Relaxed structures from a DFT study of the aqueous cleavage of the In-As bond of InCl2(H2O)-AsH2 (a cluster model of InAs) by H3PO4; 3 further explicit waters

They can include metastable forms and fragments. Learned potentials proposed many of the starting structures.

The reactants' complex (1 As, 2 Cl, 13 H, 1 In, 8 O and 1 P atoms, singlet), relaxed in B3LYP-D4 in a continuum of water:
26
pbc="F F F"
O -2.111 -1.051 -0.345
In -2.461 1.17 -0.205
Cl -4.898 1.014 -0.3
Cl -2.066 1.367 2.24
As -0.934 2.507 -1.81
O 0.161 -1.6 0.74
P 1.36 -1.229 -0.073
O 2.712 -1.628 0.611
O 1.453 -1.935 -1.461
O 1.402 0.312 -0.399
O 1.1 1.711 1.8
O 3.001 -0.143 2.726
O -0.779 -1.729 -2.755
H -0.754 -0.955 -3.341
H -1.256 -1.314 0.138
H -2.145 3.058 -2.562
H -0.819 1.305 -2.744
H -2.825 -1.611 0.002
H 1.318 2.656 1.767
H -1.396 -1.478 -2.033
H 0.151 1.665 2.045
H 2.879 -1.111 1.474
H 2.72 -0.575 3.547
H 2.327 0.553 2.554
H 0.595 -1.872 -2.015
H 1.266 0.911 0.4

The products' complex (1 As, 2 Cl, 13 H, 1 In, 8 O and 1 P atoms, singlet), relaxed in B3LYP-D4 in a continuum of water:
26
pbc="F F F"
O 0.682 -3.505 0.894
In 0.093 -1.458 1.746
Cl 2.036 -1.261 3.131
Cl -1.991 -2.194 2.649
As -2.952 1.221 -0.03
O 1.548 -2.585 -1.52
P 1.142 -1.159 -1.344
O 0.583 -0.569 -2.697
O 2.412 -0.294 -0.941
O 0.06 -0.918 -0.276
O 1.47 1.966 0.101
O -0.32 0.798 1.976
O 0.013 1.962 -2.289
H 1.083 -3.362 -0.008
H 2.169 0.593 -0.542
H -3.153 0.041 -0.966
H -4.426 1.353 0.32
H -0.433 1.12 2.887
H 0.315 0.406 -2.614
H 0.922 1.68 0.863
H 2.03 2.69 0.421
H 0.473 2.099 -1.429
H -1.152 1.037 1.494
H -3.003 2.263 -1.138
H 1.327 -4.017 1.409
H -0.928 2.093 -2.095

An intermediate (1 As, 2 Cl, 13 H, 1 In, 8 O and 1 P atoms, singlet), relaxed in B3LYP-D4 in a continuum of water:
26
pbc="F F F"
O -2.846 -2.785 -1.035
In -1.698 0.856 0.313
Cl -3.478 -0.586 1.248
Cl -1.199 2.326 2.246
As -1.845 1.697 -2.129
O -0.089 -0.55 0.63
P 1.174 -0.776 -0.196
O 2.248 -1.489 0.71
O 1.005 -1.612 -1.438
O 1.765 0.627 -0.637
O 1.912 2.238 1.468
O 2.885 -0.014 2.763
O -1.138 -1.725 -2.62
H -0.188 -1.667 -2.094
H -2.467 -3.572 -0.611
H -0.859 2.827 -1.858
H -3.067 2.563 -1.843
H -3.048 -2.171 -0.298
H 2.351 3.101 1.413
H -1.428 -0.803 -2.781
H 0.992 2.42 1.756
H 2.526 -0.961 1.532
H 2.63 0.872 2.416
H 3.842 0.034 2.916
H -1.827 -2.145 -1.98
H 1.845 1.293 0.109

An intermediate (1 As, 2 Cl, 13 H, 1 In, 8 O and 1 P atoms, singlet), relaxed in B3LYP-D4 in a continuum of water:
26
pbc="F F F"
O -2.111 -1.056 2.266
In -0.242 0.243 1.841
Cl -0.237 0.689 4.27
Cl -1.646 2.167 1.051
As 2.17 1.377 1.245
O 1.419 -2.36 -0.345
P 0.492 -1.381 -0.99
O -0.286 -2.082 -2.179
O 1.341 -0.202 -1.645
O -0.547 -0.749 -0.063
O -0.404 1.817 -1.954
O 0.884 -1.756 2.255
O -1.665 -0.206 -3.428
H -2.801 -0.639 2.81
H -2.551 -1.323 1.44
H 2.792 2.182 2.351
H 3.287 0.44 0.89
H 1.68 -1.637 2.797
H -0.866 -1.434 -2.693
H -0.796 2.002 -1.074
H -0.17 2.681 -2.326
H 0.792 0.617 -1.8
H 1.2 -2.101 1.375
H 2.211 2.354 0.106
H -2.617 -0.232 -3.247
H -1.332 0.591 -2.955

A reactant or product on its own (2 Cl, 4 H, 1 In, 5 O and 1 P atoms, singlet), relaxed in B3LYP-D4 in a continuum of water:
13
pbc="F F F"
O 1.536 -1.164 1.613
P 0.979 -0.832 0.162
O 1.377 -2.061 -0.764
O 1.583 0.464 -0.263
O -0.55 -0.886 0.176
In -1.936 0.643 -0.204
O -0.401 2.096 -0.728
Cl -3.053 1.257 1.787
Cl -3.184 0.169 -2.155
H 2.335 -2.198 -0.872
H 1.234 -2.008 1.995
H 0.481 1.625 -0.577
H -0.402 2.895 -0.172
